Relaxed structures from a DFT study of these cases:
- Al in place of one Zr atom 1.1 Å below the Si-terminated ZrSi2(021) surface; axes c < a < b
- Al in place of one Zr atom 4.3 Å below the Si-terminated ZrSi2(021) surface; axes c < a < b
- Al in place of one Zr atom 4.6 Å below the Si-terminated ZrSi2(021) surface; axes c < a < b

They can include metastable forms, forms that only their symmetry keeps from distorting, and reference structures, such as a clean host or a free molecule. Many lattices were held, and may come from another functional. Learned potentials proposed many of the starting structures, and made any amorphous part.

A slab (1 Al, 32 Si and 15 Zr atoms), relaxed in rev-vdW-DF2 with the first 16 atoms held:
48
Lattice="8.4584 0 0 -1.6152 7.2137 0 0 0 25.7" pbc="T T F"
Si 7.926 1.775 5.5
Si 7.119 5.381 5.5
Si 4.59 1.028 5.852
Si 3.782 4.634 5.852
Zr 1.922 0.43 6.544
Zr 1.115 4.037 6.544
Zr 6.049 3.248 6.8
Zr 5.241 6.855 6.8
Si 3.381 2.651 7.493
Si 2.574 6.258 7.493
Si 0.045 1.904 7.844
Si -0.763 5.511 7.844
Si 6.331 1.417 8.789
Si 5.524 5.024 8.789
Si 2.995 0.67 9.141
Si 2.187 4.277 9.141
Zr 0.326 0.07 9.836
Zr -0.487 3.682 9.84
Zr 4.46 2.892 10.146
Zr 3.647 6.499 10.149
Si 1.792 2.297 10.788
Si 0.988 5.904 10.804
Si 6.904 1.546 11.135
Si 6.089 5.154 11.135
Si 4.758 1.058 12.129
Si 3.944 4.679 12.134
Si 1.405 0.308 12.44
Si 0.586 3.927 12.445
Zr 6.381 3.319 13.132
Zr 5.594 6.943 13.117
Zr 2.878 2.538 13.384
Zr 2.059 6.145 13.449
Si 0.223 1.956 14.118
Si -0.607 5.545 14.088
Si 5.351 1.177 14.485
Si 4.557 4.834 14.491
Si 3.137 0.784 15.424
Si 2.373 4.241 15.421
Si 7.402 3.56 15.77
Si 6.582 7.135 15.774
Zr 4.745 2.961 16.405
Zr 3.905 6.556 16.462
Zr 0.487 5.787 16.665
Al 1.076 2.12 16.968
Si 7.13 1.579 17.323
Si 6.317 5.213 17.3
Si 2.557 4.202 17.74
Si 3.293 0.896 17.751

A slab (1 Al, 32 Si and 15 Zr atoms), relaxed in rev-vdW-DF2 with the first 16 atoms held:
48
Lattice="8.4584 0 0 -1.6152 7.2137 0 0 0 25.7" pbc="T T F"
Si 7.926 1.775 5.5
Si 7.119 5.381 5.5
Si 4.59 1.028 5.852
Si 3.782 4.634 5.852
Zr 1.922 0.43 6.544
Zr 1.115 4.037 6.544
Zr 6.049 3.248 6.8
Zr 5.241 6.855 6.8
Si 3.381 2.651 7.493
Si 2.574 6.258 7.493
Si 0.045 1.904 7.844
Si -0.763 5.511 7.844
Si 6.331 1.417 8.789
Si 5.524 5.024 8.789
Si 2.995 0.67 9.141
Si 2.187 4.277 9.141
Zr 0.334 0.081 9.842
Zr -0.478 3.675 9.848
Zr 4.458 2.896 10.145
Zr 3.651 6.497 10.169
Si 1.802 2.3 10.799
Si 0.993 5.906 10.792
Si 6.865 1.532 11.125
Si 6.066 5.156 11.125
Si 4.709 1.126 12.174
Si 3.941 4.601 12.186
Si 1.38 0.277 12.432
Si 0.559 3.946 12.436
Zr 6.407 3.333 13.093
Zr 5.58 6.935 13.114
Zr 2.071 6.149 13.394
Al 2.534 2.465 13.455
Si 0.113 1.919 14.108
Si -0.608 5.552 14.07
Si 5.424 1.242 14.504
Si 4.666 4.817 14.524
Si 3.252 0.761 15.362
Si 2.481 4.317 15.362
Si 7.445 3.583 15.799
Si 6.635 7.153 15.819
Zr 3.926 6.568 16.442
Zr 4.757 2.969 16.501
Zr 1.311 2.189 16.582
Zr 0.513 5.795 16.603
Si 7.159 1.609 17.287
Si 6.348 5.198 17.318
Si 3.443 0.764 17.709
Si 2.63 4.391 17.713

A slab (1 Al, 32 Si and 15 Zr atoms), relaxed in rev-vdW-DF2 with the first 16 atoms held:
48
Lattice="8.4584 0 0 -1.6152 7.2137 0 0 0 25.7" pbc="T T F"
Si 7.926 1.775 5.5
Si 7.119 5.381 5.5
Si 4.59 1.028 5.852
Si 3.782 4.634 5.852
Zr 1.922 0.43 6.544
Zr 1.115 4.037 6.544
Zr 6.049 3.248 6.8
Zr 5.241 6.855 6.8
Si 3.381 2.651 7.493
Si 2.574 6.258 7.493
Si 0.045 1.904 7.844
Si -0.763 5.511 7.844
Si 6.331 1.417 8.789
Si 5.524 5.024 8.789
Si 2.995 0.67 9.141
Si 2.187 4.277 9.141
Zr 0.31 0.07 9.839
Zr -0.485 3.68 9.839
Zr 4.459 2.891 10.127
Zr 3.653 6.501 10.148
Si 1.796 2.29 10.771
Si 0.987 5.91 10.77
Si 6.885 1.582 11.155
Si 6.095 5.119 11.152
Si 4.766 1.098 12.141
Si 3.976 4.652 12.141
Si 1.386 0.31 12.436
Si 0.615 3.933 12.421
Zr 5.565 6.931 13.112
Al 6.649 3.394 13.228
Zr 2.842 2.535 13.396
Zr 2.061 6.145 13.382
Si 0.22 1.91 14.061
Si -0.601 5.589 14.071
Si 5.389 1.265 14.47
Si 4.603 4.771 14.471
Si 3.212 0.721 15.374
Si 2.405 4.333 15.376
Si 6.581 7.161 15.801
Si 7.392 3.554 15.924
Zr 3.878 6.562 16.427
Zr 4.678 2.946 16.463
Zr 1.261 2.184 16.612
Zr 0.446 5.779 16.623
Si 7.102 1.562 17.329
Si 6.272 5.221 17.326
Si 3.405 0.757 17.708
Si 2.597 4.382 17.71

A slab (1 Al, 32 Si and 15 Zr atoms), relaxed in rev-vdW-DF2 with the first 16 atoms held:
48
Lattice="8.4584 0 0 -1.6152 7.2137 0 0 0 25.7" pbc="T T F"
Si 7.926 1.775 5.5
Si 7.119 5.381 5.5
Si 4.59 1.028 5.852
Si 3.782 4.634 5.852
Zr 1.922 0.43 6.544
Zr 1.115 4.037 6.544
Zr 6.049 3.248 6.8
Zr 5.241 6.855 6.8
Si 3.381 2.651 7.493
Si 2.574 6.258 7.493
Si 0.045 1.904 7.844
Si -0.763 5.511 7.844
Si 6.331 1.417 8.789
Si 5.524 5.024 8.789
Si 2.995 0.67 9.141
Si 2.187 4.277 9.141
Zr 0.28 0.063 9.829
Zr -0.487 3.678 9.805
Zr 4.468 2.891 10.113
Zr 3.646 6.502 10.144
Si 0.979 5.901 10.746
Si 1.79 2.295 10.752
Si 6.896 1.657 11.207
Si 6.136 5.045 11.204
Si 4.784 1.127 12.149
Si 4 4.63 12.143
Si 1.367 0.303 12.383
Si 0.463 3.9 12.42
Zr 5.501 6.912 13.073
Zr 2.03 6.135 13.349
Zr 2.811 2.525 13.374
Si 0.202 1.87 13.984
Si -0.63 5.623 13.995
Si 5.347 1.316 14.462
Si 4.575 4.702 14.463
Al 7.034 3.471 14.991
Si 3.129 0.712 15.346
Si 2.32 4.297 15.359
Si 6.574 7.155 15.672
Zr 3.748 6.533 16.408
Zr 4.604 2.909 16.524
Zr 1.146 2.185 16.604
Zr 0.34 5.719 16.585
Si 6.975 1.249 17.412
Si 6.034 5.488 17.438
Si 7.294 3.541 17.499
Si 3.248 0.712 17.688
Si 2.552 4.377 17.712
